Relaxed structures from a DFT study of Hf on Al's site in ScAl7N8 (Cm)

They can include metastable forms and reference structures, such as a clean host or a free molecule. Learned potentials proposed many of the starting structures, and made any amorphous part.

A periodic cell (Al27HfN32Sc4, charge +1), relaxed in HSE06:
64
Lattice="-5.0116 6.3218 5.4805 5.0116 6.3218 -5.4805 -5.0257 6.3218 -5.484" pbc="T T T"
Al 0.069 11.011 -8.24
N -0.638 9.492 -7.415
Al -2.52 9.421 -7.329
Hf -2.498 12.645 -7.322
N -0.435 12.644 -7.301
Al 0.022 6.323 -5.459
N 1.981 6.322 -5.454
Al -4.994 9.484 -5.459
N -3.04 9.492 -5.474
Sc -0.017 9.492 -5.487
N 2.046 9.507 -5.502
Al -4.992 15.804 -5.459
N -3.038 15.798 -5.474
N -3.029 12.644 -5.366
Al -2.472 7.885 -4.56
Al 2.552 7.952 -4.596
N -0.597 7.819 -4.518
N -5.604 7.991 -4.498
N -5.612 10.953 -4.48
Al -2.479 11.052 -4.486
N -0.594 11.161 -4.497
Al -2.479 14.236 -4.486
N -5.612 14.336 -4.48
N -5.605 17.298 -4.499
N 1.892 4.634 -2.799
Al -0.023 4.719 -2.761
Al -0.024 7.927 -2.761
Al -4.942 7.957 -2.758
N 1.892 8.012 -2.8
N -3.048 4.728 -2.74
N -3.048 7.917 -2.74
Al -4.992 11.045 -2.725
N -3.087 11.042 -2.698
Al 0.02 11.094 -2.731
Al -4.993 14.245 -2.725
N -3.088 14.249 -2.698
Al -2.485 6.322 -1.856
N -0.553 6.323 -1.936
N -5.649 9.476 -1.935
N -0.639 12.644 -1.928
N -0.528 3.148 -1.821
Al -2.436 3.165 -1.824
Al -7.531 9.546 -1.848
Al -2.436 9.48 -1.825
N -0.528 9.498 -1.821
Al -7.457 12.644 -1.831
N -5.541 12.645 -1.826
Al -2.52 12.646 -1.836
N -2.985 6.323 0.01
Sc -5.028 9.475 -0.007
N -2.964 9.461 -0.023
N -7.981 12.645 -0.014
Sc -0.006 12.645 -0.006
Al -4.929 6.323 0.065
Sc -0.095 6.323 0.053
Al -2.464 4.72 0.949
Al -2.464 7.926 0.95
Al -2.46 11.014 0.885
Al -7.484 11.084 0.92
N -5.606 7.807 0.983
N -5.608 11.149 0.962
N -3.083 4.78 2.749
Al -4.992 7.873 2.749
N -3.084 7.864 2.749

A periodic cell (Al27HfN32Sc4, net moment 1 μB), relaxed in HSE06:
64
Lattice="-5.0116 6.3218 5.4805 5.0116 6.3218 -5.4805 -5.0257 6.3218 -5.484" pbc="T T T"
Al 0.031 11.041 -8.228
N -0.635 9.497 -7.41
Al -2.514 9.433 -7.324
Hf -2.62 12.689 -7.297
N -0.477 12.67 -7.291
Al 0.029 6.323 -5.456
N 1.989 6.322 -5.458
Al -4.979 9.503 -5.464
N -3.026 9.482 -5.469
Sc 0.007 9.481 -5.484
N 2.069 9.524 -5.522
Al -4.974 15.787 -5.467
N -3.017 15.79 -5.478
N -2.935 12.592 -5.261
Al -2.465 7.88 -4.552
Al 2.574 7.966 -4.623
N -0.592 7.817 -4.513
N -5.584 7.997 -4.52
N -5.582 10.984 -4.511
Al -2.439 11.025 -4.456
N -0.551 11.137 -4.489
Al -2.456 14.212 -4.476
N -5.616 14.34 -4.479
N -5.603 17.293 -4.506
N 1.909 8.06 -2.872
N 1.876 4.63 -2.796
N -3.079 4.721 -2.753
Al -0.036 4.712 -2.776
Al -4.963 7.946 -2.758
Al -4.982 11.054 -2.753
N -3.064 7.92 -2.741
Al -0.002 7.911 -2.735
N -3.079 11.027 -2.678
Al 0.042 11.09 -2.73
Al -4.99 14.252 -2.733
N -3.084 14.25 -2.69
N -0.622 6.292 -1.995
N -5.646 9.489 -1.954
Al -2.513 6.315 -1.863
Al -7.526 9.547 -1.869
N -0.63 12.642 -1.93
N -0.528 3.144 -1.83
Al -2.436 3.173 -1.838
Al -2.433 9.471 -1.818
N -0.527 9.501 -1.82
Al -7.441 12.649 -1.83
Al -2.513 12.639 -1.84
N -5.528 12.651 -1.827
Al -4.955 6.321 0.048
N -3 6.329 0.008
Sc 0.002 6.383 -0.023
Sc -5.03 9.467 -0.025
N -2.966 9.458 -0.017
N -7.975 12.64 -0.014
Sc 0 12.64 -0.008
Al -2.434 4.741 0.933
Al -2.462 7.919 0.949
Al -2.459 11.012 0.896
Al -7.483 11.077 0.918
N -5.607 11.138 0.942
N -5.582 7.813 0.993
N -3.064 4.795 2.745
Al -4.979 7.874 2.752
N -3.074 7.867 2.758

A periodic cell (Al27HfN32Sc4, charge -1, net moment 2 μB), relaxed in HSE06:
64
Lattice="-5.0116 6.3218 5.4805 5.0116 6.3218 -5.4805 -5.0257 6.3218 -5.484" pbc="T T T"
Al 0.004 11.047 -8.221
N -0.64 9.485 -7.419
Al -2.517 9.441 -7.345
N -0.504 12.645 -7.279
Hf -2.751 12.645 -7.239
N 1.993 6.323 -5.464
Al -4.967 9.525 -5.468
N -3.012 9.489 -5.47
Sc -0.007 9.487 -5.491
N 2.055 9.523 -5.514
Al -4.967 15.764 -5.468
N -3.012 15.801 -5.469
Al 0.03 6.323 -5.444
N -2.888 12.645 -5.17
Al 2.57 7.966 -4.607
N -0.599 7.824 -4.524
Al -2.471 7.885 -4.549
N -5.586 8.002 -4.521
N -5.608 10.968 -4.488
N -0.546 11.135 -4.476
N -5.608 14.321 -4.488
N -5.586 17.287 -4.521
Al -2.438 11.045 -4.448
Al -2.438 14.244 -4.448
N 1.888 4.583 -2.874
N 1.888 8.063 -2.874
N -3.099 4.721 -2.75
Al -0.011 4.725 -2.737
Al -5.007 7.921 -2.74
N -3.099 7.925 -2.75
Al -0.011 7.92 -2.737
Al -4.989 11.045 -2.746
N -3.086 11.024 -2.669
Al 0.04 11.087 -2.721
Al -4.989 14.244 -2.746
N -3.086 14.266 -2.669
N -0.677 6.323 -2.034
Al -2.54 6.323 -1.869
Al -7.529 9.527 -1.864
N -5.651 9.483 -1.939
N -0.632 12.645 -1.93
N -0.538 3.14 -1.822
Al -2.443 3.184 -1.827
Al -2.443 9.462 -1.827
N -0.538 9.506 -1.822
Al -7.438 12.645 -1.822
N -5.527 12.645 -1.82
Al -2.517 12.645 -1.844
Sc 0.027 6.322 -0.056
Al -4.985 6.323 0.042
N -3.014 6.323 0.011
N -2.957 9.444 -0.034
Sc -5.019 9.481 -0.011
N -7.978 12.645 -0.01
Sc -0.003 12.645 -0.005
Al -2.451 4.738 0.943
Al -2.451 7.907 0.943
Al -2.441 11.001 0.874
Al -7.483 11.083 0.932
N -5.558 7.833 1.005
N -5.61 11.143 0.957
N -3.068 4.79 2.762
Al -4.972 7.88 2.759
N -3.068 7.855 2.762

A periodic cell (Al27HfN32Sc4, net moment 1 μB), relaxed in HSE06:
64
Lattice="-5.0116 6.3218 5.4805 5.0116 6.3218 -5.4805 -5.0257 6.3218 -5.484" pbc="T T T"
Al 0.035 11.037 -8.228
N -0.641 9.488 -7.423
Al -2.52 9.424 -7.33
Hf -2.633 12.648 -7.331
N -0.468 12.646 -7.286
Al 0.021 6.323 -5.457
N 1.981 6.323 -5.453
Sc 5.003 6.323 -5.482
Al -4.986 9.5 -5.46
N -3.032 9.495 -5.47
Sc -0.007 9.492 -5.496
N 2.056 9.517 -5.503
Al -4.986 15.79 -5.46
N -3.032 15.793 -5.47
N -2.925 12.642 -5.255
Al -2.477 7.888 -4.557
Al 2.556 7.96 -4.597
N -0.603 7.825 -4.531
N -5.601 7.998 -4.507
N -5.6 10.972 -4.499
Al -2.446 11.058 -4.459
N -0.559 11.141 -4.483
Al -2.447 14.228 -4.46
N -5.602 14.32 -4.497
N -5.602 17.292 -4.507
N 1.872 4.599 -2.822
Al -0.039 4.722 -2.767
Al -0.037 7.922 -2.764
N 1.874 8.049 -2.826
N -3.075 4.721 -2.745
Al -4.975 7.932 -2.747
N -3.073 7.924 -2.744
Al -4.989 11.047 -2.745
N -3.086 11.03 -2.678
Al 0.035 11.092 -2.725
Al -4.989 14.243 -2.744
N -3.086 14.258 -2.678
N -0.628 6.321 -2.002
Al -2.52 6.322 -1.858
Al -7.531 9.544 -1.85
N -5.652 9.481 -1.943
N -0.634 12.645 -1.925
N -0.534 3.146 -1.821
Al -2.44 3.173 -1.822
Al -2.44 9.473 -1.821
N -0.533 9.499 -1.821
Al -7.446 12.645 -1.827
N -5.534 12.645 -1.827
Al -2.518 12.644 -1.84
Al -4.967 6.323 0.05
N -3.007 6.323 0.013
Sc 0.014 6.327 -0.024
Sc -5.02 9.475 -0.016
N -2.957 9.452 -0.021
N -7.984 12.645 -0.011
Al -2.45 4.739 0.943
Al -2.452 7.907 0.944
Al -2.457 11.008 0.886
Al -7.49 11.079 0.923
N -5.616 11.142 0.948
N -5.573 7.826 0.998
N -3.07 4.788 2.755
Al -4.977 7.876 2.755
N -3.071 7.858 2.756

A periodic cell (Al27HfN32Sc4, charge -3, net moment 2 μB), relaxed in HSE06:
64
Lattice="-5.0116 6.3218 5.4805 5.0116 6.3218 -5.4805 -5.0257 6.3218 -5.484" pbc="T T T"
Al -0.035 10.987 -8.253
N -0.607 9.435 -7.382
Hf -2.743 12.645 -7.365
Al -2.482 9.413 -7.334
N -0.321 12.645 -7.307
N -2.951 6.323 -5.474
N 2.032 6.323 -5.476
N -2.995 9.482 -5.472
N 2.064 9.541 -5.536
Al -4.949 9.564 -5.508
Al -4.949 15.726 -5.509
N -2.995 15.808 -5.472
Al 0.07 6.323 -5.379
Sc 0.003 9.462 -5.446
Al -0.035 12.645 -5.403
N -2.891 12.645 -5.262
N -5.562 8.026 -4.572
Al 2.603 7.994 -4.628
N -5.562 17.263 -4.572
N -0.58 7.809 -4.472
Al -2.453 7.882 -4.515
N -5.606 10.982 -4.479
Al -2.461 11.064 -4.485
N -0.574 11.122 -4.463
Al -2.462 14.225 -4.486
N -5.606 14.307 -4.479
N 2.042 4.504 -2.898
N 2.042 8.141 -2.898
N -3.179 4.655 -2.786
Al -5.047 7.981 -2.772
N -3.179 7.991 -2.786
N -3.067 11.039 -2.685
Al -4.968 11.069 -2.745
Al 0.043 11.058 -2.716
Al -4.968 14.22 -2.745
N -3.067 14.25 -2.685
Al 0.045 4.959 -2.643
Al 0.045 7.687 -2.643
Al -2.423 3.205 -1.853
N -1.118 6.323 -1.934
Al -2.423 9.441 -1.853
N -5.619 9.532 -1.901
Al -7.494 9.555 -1.853
Al -2.491 12.645 -1.854
N -0.609 12.645 -1.937
N -0.523 3.172 -1.844
Al -2.888 6.323 -1.825
N -0.523 9.474 -1.845
Al -7.423 12.645 -1.803
N -5.509 12.645 -1.789
Sc -0.06 6.323 -0.191
N -2.948 9.427 -0.055
Sc -5.009 9.505 0.034
Sc -10.024 12.645 -0.011
N -3.131 6.323 0.115
Al -2.408 10.973 0.852
Al -2.455 4.75 0.952
N -5.586 7.845 1.017
Al -2.455 7.895 0.952
Al -7.465 11.085 0.966
N -5.592 11.159 1.008
N -3.062 4.804 2.78
N -3.062 7.842 2.78
Al -4.968 7.909 2.765

A periodic cell (Al27HfN32Sc4, charge -2, net moment 1 μB), relaxed in HSE06:
64
Lattice="-5.0116 6.3218 5.4805 5.0116 6.3218 -5.4805 -5.0257 6.3218 -5.484" pbc="T T T"
Al -0.009 11.039 -8.233
Al -2.515 9.445 -7.358
N -0.638 9.473 -7.431
N -0.487 12.629 -7.283
Hf -2.795 12.596 -7.229
N 1.998 6.327 -5.477
N -2.971 9.471 -5.467
Sc -0.037 9.487 -5.496
N 2.027 9.523 -5.51
Al -4.931 9.599 -5.513
Al -4.961 15.756 -5.474
N -3.008 15.809 -5.461
Al 0.034 6.312 -5.419
N -2.885 12.67 -5.165
Al 2.571 7.974 -4.602
N -0.593 7.821 -4.523
Al -2.466 7.877 -4.541
N -5.585 8.035 -4.535
N -5.647 10.963 -4.456
Al -2.456 11.06 -4.466
N -0.557 11.137 -4.471
N -5.609 14.326 -4.49
N -5.565 17.295 -4.548
Al -2.44 14.253 -4.447
N 1.942 4.556 -2.937
N 1.88 8.053 -2.868
N -3.135 7.935 -2.761
Al -4.992 14.231 -2.757
N -3.118 4.713 -2.746
Al -5.037 7.925 -2.745
Al -0.019 7.923 -2.73
Al -5.001 11.042 -2.738
N -3.095 11.022 -2.677
Al 0.031 11.086 -2.719
N -3.096 14.263 -2.671
Al 0.046 4.749 -2.602
N -0.769 6.375 -2.055
Al -2.597 6.332 -1.868
Al -7.533 9.511 -1.854
N -5.657 9.483 -1.914
Al -2.523 12.646 -1.855
N -0.638 12.641 -1.934
N -0.57 3.102 -1.835
Al -2.458 3.179 -1.823
Al -2.455 9.455 -1.84
N -0.55 9.513 -1.827
Al -7.44 12.637 -1.814
N -5.53 12.639 -1.804
Sc -0.016 6.275 -0.1
N -2.954 9.438 -0.051
Sc -0.002 0.026 -0.008
Al -5.005 6.324 0.037
N -3.037 6.321 0.023
Sc -5.016 9.501 0.019
N -7.974 12.64 -0.003
Al -2.417 11 0.837
Al -2.447 7.905 0.939
Al -2.476 4.735 0.953
N -5.555 7.837 1.003
Al -7.466 11.086 0.954
N -5.594 11.15 1.016
N -3.08 4.782 2.778
N -3.069 7.845 2.765
Al -4.976 7.876 2.754

A periodic cell (Al27HfN32Sc4, charge +1), relaxed in DD-RSH-CAM:
64
Lattice="-5.0116 6.3218 5.4805 5.0116 6.3218 -5.4805 -5.0257 6.3218 -5.484" pbc="T T T"
Al 0.07 11.008 -8.242
N -0.639 9.491 -7.416
Al -2.521 9.419 -7.331
Hf -2.496 12.645 -7.324
N -0.43 12.644 -7.302
Al 0.021 6.323 -5.456
N 1.982 6.322 -5.452
Al -4.995 9.485 -5.457
N -3.039 9.492 -5.475
Sc -0.016 9.492 -5.487
N 2.048 9.508 -5.502
Al -4.993 15.804 -5.457
N -3.037 15.798 -5.474
N -3.029 12.644 -5.363
Al -2.47 7.884 -4.56
Al 2.553 7.955 -4.596
N -0.598 7.819 -4.518
N -5.605 7.992 -4.498
N -5.613 10.953 -4.479
Al -2.478 11.053 -4.483
N -0.595 11.161 -4.497
Al -2.479 14.235 -4.483
N -5.614 14.337 -4.48
N -5.605 17.297 -4.499
N 1.891 4.631 -2.801
Al -0.025 4.719 -2.763
Al -0.025 7.927 -2.763
Al -4.942 7.96 -2.76
N 1.89 8.015 -2.802
N -3.048 4.727 -2.741
N -3.048 7.917 -2.741
Al -4.993 11.044 -2.726
N -3.088 11.041 -2.696
Al 0.019 11.095 -2.732
Al -4.994 14.246 -2.726
N -3.089 14.249 -2.697
Al -2.485 6.322 -1.857
N -0.553 6.323 -1.937
Al -7.532 9.548 -1.85
N -5.65 9.477 -1.936
N -0.64 12.644 -1.929
N -0.529 3.148 -1.822
Al -2.435 3.165 -1.823
Al -2.435 9.48 -1.825
N -0.529 9.497 -1.821
Al -7.455 12.644 -1.831
N -5.542 12.645 -1.826
Al -2.519 12.646 -1.836
N -2.985 6.323 0.01
Sc -5.027 9.475 -0.007
N -2.962 9.46 -0.023
N -7.979 12.645 -0.013
Sc -0.005 12.645 -0.006
Al -4.93 6.323 0.069
Sc -0.096 6.323 0.055
Al -2.462 4.719 0.95
Al -2.463 7.927 0.95
Al -2.459 11.011 0.885
Al -7.482 11.085 0.921
N -5.607 7.807 0.984
N -5.609 11.149 0.963
N -3.084 4.781 2.748
Al -4.993 7.872 2.749
N -3.085 7.863 2.749

A periodic cell (Al27HfN32Sc4, net moment 1 μB), relaxed in DD-RSH-CAM:
64
Lattice="-5.0116 6.3218 5.4805 5.0116 6.3218 -5.4805 -5.0257 6.3218 -5.484" pbc="T T T"
Al 0.032 11.038 -8.23
N -0.637 9.497 -7.41
Al -2.516 9.433 -7.327
Hf -2.618 12.695 -7.299
N -0.469 12.671 -7.291
Al 0.028 6.324 -5.453
N 1.991 6.322 -5.458
Al -4.98 9.504 -5.463
N -3.025 9.482 -5.469
Sc 0.007 9.481 -5.483
N 2.07 9.525 -5.525
Al -4.974 15.783 -5.466
N -3.015 15.791 -5.478
N -2.936 12.588 -5.256
Al -2.462 7.879 -4.551
Al 2.577 7.969 -4.626
N -0.591 7.816 -4.51
N -5.583 7.998 -4.521
N -5.584 10.985 -4.511
Al -2.438 11.026 -4.452
N -0.551 11.137 -4.488
Al -2.456 14.209 -4.474
N -5.617 14.337 -4.478
N -5.603 17.29 -4.507
N 1.91 8.064 -2.881
N 1.872 4.629 -2.798
N -3.08 4.72 -2.754
Al -0.039 4.712 -2.777
Al -4.961 7.95 -2.76
Al -4.983 11.053 -2.753
N -3.063 7.92 -2.741
Al 0 7.91 -2.732
N -3.081 11.027 -2.677
Al 0.041 11.091 -2.731
N -3.086 14.249 -2.69
Al -4.991 14.253 -2.733
N -0.624 6.29 -1.992
N -5.647 9.489 -1.954
Al -2.514 6.314 -1.865
Al -7.528 9.548 -1.872
N -0.63 12.642 -1.931
N -0.53 3.143 -1.83
Al -2.435 3.171 -1.84
Al -2.432 9.472 -1.818
N -0.529 9.502 -1.821
Al -7.441 12.649 -1.83
Al -2.512 12.638 -1.84
N -5.53 12.651 -1.826
N -2.997 6.329 0.009
Sc 0.004 6.382 -0.023
Sc -5.029 9.468 -0.024
N -2.965 9.457 -0.018
N -7.974 12.641 -0.014
Sc 0.002 12.639 -0.008
Al -4.954 6.321 0.052
Al -2.434 4.74 0.933
Al -2.458 11.009 0.896
Al -7.481 11.079 0.919
N -5.607 11.139 0.943
N -5.584 7.812 0.993
Al -2.46 7.92 0.951
N -3.065 4.796 2.745
Al -4.981 7.873 2.751
N -3.076 7.867 2.758

A periodic cell (Al27HfN32Sc4, charge -1, net moment 2 μB), relaxed in DD-RSH-CAM:
64
Lattice="-5.0116 6.3218 5.4805 5.0116 6.3218 -5.4805 -5.0257 6.3218 -5.484" pbc="T T T"
Al 0.007 11.043 -8.223
N -0.642 9.484 -7.42
Al -2.52 9.44 -7.348
N -0.492 12.644 -7.279
Hf -2.746 12.645 -7.241
N 1.994 6.323 -5.464
Al -4.967 9.527 -5.467
N -3.011 9.489 -5.47
Sc -0.006 9.487 -5.491
N 2.056 9.524 -5.516
Al -4.967 15.763 -5.467
N -3.011 15.801 -5.469
Al 0.028 6.323 -5.442
N -2.888 12.645 -5.164
Al 2.571 7.97 -4.608
N -0.598 7.823 -4.523
Al -2.468 7.884 -4.549
N -5.587 8.004 -4.521
N -5.609 10.97 -4.488
N -0.548 11.135 -4.475
N -5.609 14.319 -4.488
N -5.587 17.285 -4.521
Al -2.438 11.048 -4.445
Al -2.437 14.242 -4.445
N 1.885 4.58 -2.879
N 1.885 8.066 -2.879
N -3.098 4.72 -2.75
N -3.098 7.926 -2.75
Al -0.012 4.726 -2.736
Al -5.005 7.925 -2.742
Al -0.012 7.919 -2.737
Al -4.991 11.044 -2.746
N -3.089 11.025 -2.668
Al 0.038 11.089 -2.722
Al -4.991 14.245 -2.747
N -3.089 14.265 -2.668
N -0.68 6.323 -2.031
Al -2.542 6.323 -1.871
Al -7.531 9.528 -1.866
N -5.653 9.483 -1.939
N -0.632 12.645 -1.93
N -0.54 3.139 -1.822
Al -2.442 3.182 -1.828
Al -2.442 9.463 -1.828
N -0.54 9.506 -1.822
Al -7.439 12.645 -1.823
N -5.529 12.645 -1.82
Al -2.517 12.645 -1.844
Sc 0.03 6.322 -0.056
Al -4.982 6.323 0.046
N -3.011 6.323 0.011
N -2.956 9.443 -0.036
Sc -5.018 9.48 -0.011
N -7.977 12.645 -0.009
Sc -0.002 12.645 -0.004
Al -2.451 4.737 0.944
Al -2.451 7.909 0.943
Al -2.44 10.997 0.872
Al -7.48 11.084 0.932
N -5.559 7.832 1.006
N -5.61 11.144 0.958
N -3.07 4.791 2.762
Al -4.973 7.879 2.758
N -3.07 7.854 2.762

A periodic cell (Al27HfN32Sc4, charge -2, net moment 1 μB), relaxed in DD-RSH-CAM:
64
Lattice="-5.0116 6.3218 5.4805 5.0116 6.3218 -5.4805 -5.0257 6.3218 -5.484" pbc="T T T"
Al -0.004 11.035 -8.234
Al -2.518 9.445 -7.36
N -0.639 9.473 -7.431
N -0.47 12.629 -7.282
Hf -2.781 12.596 -7.232
N 1.998 6.327 -5.478
N -2.969 9.47 -5.465
Sc -0.036 9.486 -5.495
N 2.028 9.525 -5.512
Al -4.932 9.602 -5.513
Al -4.963 15.756 -5.473
N -3.007 15.808 -5.46
Al 0.032 6.313 -5.418
N -2.886 12.671 -5.162
Al 2.57 7.977 -4.602
N -0.593 7.82 -4.521
Al -2.463 7.876 -4.541
N -5.586 8.035 -4.534
N -5.648 10.967 -4.455
Al -2.457 11.063 -4.464
N -0.559 11.137 -4.47
N -5.611 14.323 -4.49
N -5.566 17.293 -4.547
Al -2.44 14.249 -4.445
N 1.942 4.555 -2.942
N 1.876 8.056 -2.873
N -3.133 7.937 -2.762
Al -4.994 14.232 -2.757
N -3.115 4.711 -2.747
Al -5.031 7.93 -2.747
Al -0.022 7.921 -2.729
Al -5.003 11.042 -2.738
N -3.097 11.023 -2.677
Al 0.029 11.087 -2.72
N -3.099 14.263 -2.671
Al 0.044 4.75 -2.6
N -0.776 6.377 -2.048
Al -2.601 6.333 -1.868
Al -7.535 9.512 -1.857
N -5.659 9.484 -1.914
Al -2.524 12.646 -1.855
N -0.639 12.64 -1.934
N -0.571 3.1 -1.837
Al -2.457 3.176 -1.823
Al -2.454 9.457 -1.84
N -0.551 9.514 -1.829
Al -7.441 12.638 -1.815
N -5.534 12.639 -1.805
Sc -0.016 6.275 -0.101
N -2.954 9.437 -0.053
Sc -0.002 0.025 -0.007
Al -5.002 6.323 0.043
N -3.036 6.321 0.026
Sc -5.015 9.501 0.019
N -7.974 12.64 -0.002
Al -2.416 10.996 0.837
Al -2.447 7.906 0.939
Al -2.474 4.734 0.954
N -5.556 7.836 1.004
Al -7.464 11.087 0.954
N -5.595 11.151 1.015
N -3.083 4.782 2.777
N -3.071 7.845 2.765
Al -4.978 7.874 2.753

A periodic cell (Al27HfN32Sc4, charge -3, net moment 2 μB), relaxed in DD-RSH-CAM:
64
Lattice="-5.0116 6.3218 5.4805 5.0116 6.3218 -5.4805 -5.0257 6.3218 -5.484" pbc="T T T"
Al -0.027 10.985 -8.253
N -0.606 9.436 -7.384
Hf -2.742 12.645 -7.369
Al -2.482 9.413 -7.338
N -0.307 12.645 -7.305
N -2.953 6.323 -5.475
N 2.032 6.323 -5.476
N -2.994 9.484 -5.473
N 2.063 9.54 -5.535
Al -4.95 9.563 -5.508
Al -4.95 15.727 -5.508
N -2.994 15.805 -5.473
Al 0.068 6.323 -5.378
Sc 0.003 9.463 -5.448
Al -0.027 12.645 -5.399
N -2.893 12.644 -5.256
N -5.561 8.026 -4.569
Al 2.607 7.997 -4.625
N -5.561 17.263 -4.569
N -0.584 7.808 -4.476
Al -2.454 7.883 -4.516
N -5.609 10.983 -4.48
Al -2.459 11.068 -4.484
N -0.573 11.123 -4.463
Al -2.459 14.221 -4.484
N -5.609 14.307 -4.48
N 2.042 4.5 -2.901
N 2.042 8.145 -2.901
N -3.175 4.654 -2.785
Al -5.038 7.983 -2.772
N -3.175 7.992 -2.785
N -3.07 11.041 -2.687
Al -4.97 11.068 -2.746
Al 0.041 11.062 -2.717
Al -4.97 14.221 -2.746
N -3.07 14.249 -2.687
Al 0.038 4.953 -2.645
Al 0.037 7.693 -2.645
Al -2.425 3.201 -1.852
N -1.115 6.323 -1.929
Al -2.425 9.444 -1.852
N -5.618 9.532 -1.903
Al -7.494 9.554 -1.857
Al -2.493 12.645 -1.854
N -0.611 12.645 -1.937
N -0.528 3.163 -1.842
Al -2.88 6.323 -1.826
N -0.529 9.482 -1.842
Al -7.425 12.645 -1.803
N -5.513 12.645 -1.792
Sc -0.061 6.323 -0.184
N -2.949 9.428 -0.055
Sc -5.009 9.505 0.033
Sc -10.025 12.645 -0.011
N -3.126 6.323 0.116
Al -2.405 10.97 0.855
Al -2.456 4.748 0.954
N -5.585 7.844 1.017
Al -2.456 7.897 0.954
Al -7.465 11.085 0.965
N -5.596 11.159 1.004
N -3.064 4.803 2.782
N -3.063 7.842 2.782
Al -4.97 7.906 2.764

A periodic cell (Al27HfN32Sc4, net moment 1 μB), relaxed in DD-RSH-CAM:
64
Lattice="-5.0116 6.3218 5.4805 5.0116 6.3218 -5.4805 -5.0257 6.3218 -5.484" pbc="T T T"
Al 0.035 11.034 -8.229
N -0.642 9.487 -7.423
Al -2.521 9.424 -7.333
Hf -2.632 12.648 -7.341
N -0.458 12.646 -7.283
Al 0.02 6.323 -5.455
N 1.982 6.323 -5.453
Sc 5.003 6.323 -5.481
Al -4.986 9.502 -5.458
N -3.03 9.496 -5.47
Sc -0.006 9.492 -5.495
N 2.057 9.518 -5.504
Al -4.986 15.788 -5.458
N -3.03 15.792 -5.47
N -2.925 12.641 -5.249
Al -2.475 7.887 -4.557
Al 2.558 7.963 -4.598
N -0.604 7.824 -4.529
N -5.6 8 -4.508
N -5.6 10.974 -4.499
Al -2.444 11.06 -4.456
N -0.56 11.141 -4.482
Al -2.446 14.226 -4.458
N -5.602 14.317 -4.498
N -5.602 17.29 -4.507
N 1.868 4.596 -2.827
Al -0.041 4.723 -2.766
Al -0.038 7.921 -2.763
N 1.871 8.053 -2.831
N -3.076 4.72 -2.746
Al -4.975 7.935 -2.749
N -3.074 7.925 -2.745
Al -4.99 11.046 -2.745
N -3.088 11.031 -2.677
Al 0.034 11.093 -2.726
Al -4.991 14.244 -2.744
N -3.088 14.258 -2.678
N -0.633 6.321 -1.999
Al -2.524 6.322 -1.86
Al -7.533 9.545 -1.853
N -5.654 9.482 -1.943
N -0.635 12.645 -1.925
N -0.536 3.146 -1.821
Al -2.44 3.172 -1.823
Al -2.439 9.474 -1.821
N -0.535 9.5 -1.821
Al -7.446 12.645 -1.826
N -5.535 12.645 -1.826
Al -2.518 12.644 -1.841
N -3.004 6.323 0.014
Sc 0.018 6.327 -0.026
Sc -5.019 9.475 -0.016
N -2.955 9.451 -0.022
N -7.983 12.645 -0.01
Al -4.965 6.323 0.055
Al -2.449 4.738 0.943
Al -2.45 7.909 0.944
Al -2.455 11.005 0.885
Al -7.488 11.08 0.923
N -5.616 11.143 0.95
N -5.573 7.826 0.999
N -3.072 4.789 2.755
Al -4.978 7.874 2.755
N -3.072 7.858 2.756

A periodic cell (Al27HfN32Sc4, charge -3), relaxed in DD-RSH-CAM:
64
Lattice="-5.0116 6.3218 5.4805 5.0116 6.3218 -5.4805 -5.0257 6.3218 -5.484" pbc="T T T"
Al -0.037 10.983 -8.265
Al -2.497 9.436 -7.359
N -0.626 9.437 -7.401
N -0.327 12.636 -7.31
Hf -2.769 12.638 -7.218
N -2.936 6.314 -5.476
N -2.968 9.465 -5.475
Sc -0.012 9.452 -5.46
N 2.046 9.525 -5.54
Al -4.931 9.582 -5.517
Al -4.931 15.686 -5.519
N -2.967 15.807 -5.474
Al 0.053 6.314 -5.408
Al -0.01 12.635 -5.413
N -2.856 12.634 -5.208
N -5.556 8.019 -4.587
Al 2.609 7.976 -4.645
N -5.557 17.251 -4.586
N -0.554 7.795 -4.461
Al -2.432 7.867 -4.51
N -5.626 10.971 -4.482
Al -2.453 11.038 -4.473
N -0.561 11.117 -4.47
Al -2.453 14.232 -4.474
N -5.628 14.3 -4.481
N 2.019 4.551 -2.928
N 2.018 8.077 -2.929
N -3.181 4.642 -2.79
Al -5.047 7.967 -2.785
N -3.18 7.985 -2.791
Al -4.987 11.055 -2.76
Al -4.987 14.217 -2.76
N -3.086 11.03 -2.689
Al 0.036 11.064 -2.724
N -3.086 14.241 -2.689
Al 0.04 4.842 -2.585
Al 0.039 7.787 -2.584
N -1.092 6.314 -2.032
Al -2.446 3.184 -1.854
Al -2.856 6.314 -1.859
Al -2.448 9.444 -1.853
Al -7.509 9.514 -1.879
N -5.638 9.513 -1.922
Al -2.504 12.636 -1.862
N -0.62 12.636 -1.941
N -0.55 3.123 -1.846
N -0.552 9.506 -1.847
Al -7.431 12.636 -1.811
N -5.524 12.636 -1.802
Sc -0.129 6.315 -0.242
N -2.967 9.424 -0.059
Sc -5.026 9.497 0.019
Sc -10.013 12.635 -0.02
N -2.993 12.636 -0.012
N -3.099 6.313 0.085
Al -2.403 10.972 0.837
Al -2.463 4.729 0.948
Al -2.465 7.898 0.948
N -5.573 7.832 1.011
Al -7.444 11.083 0.971
N -5.566 11.156 1.02
N -3.072 4.785 2.777
N -3.073 7.843 2.778
Al -4.975 7.885 2.757
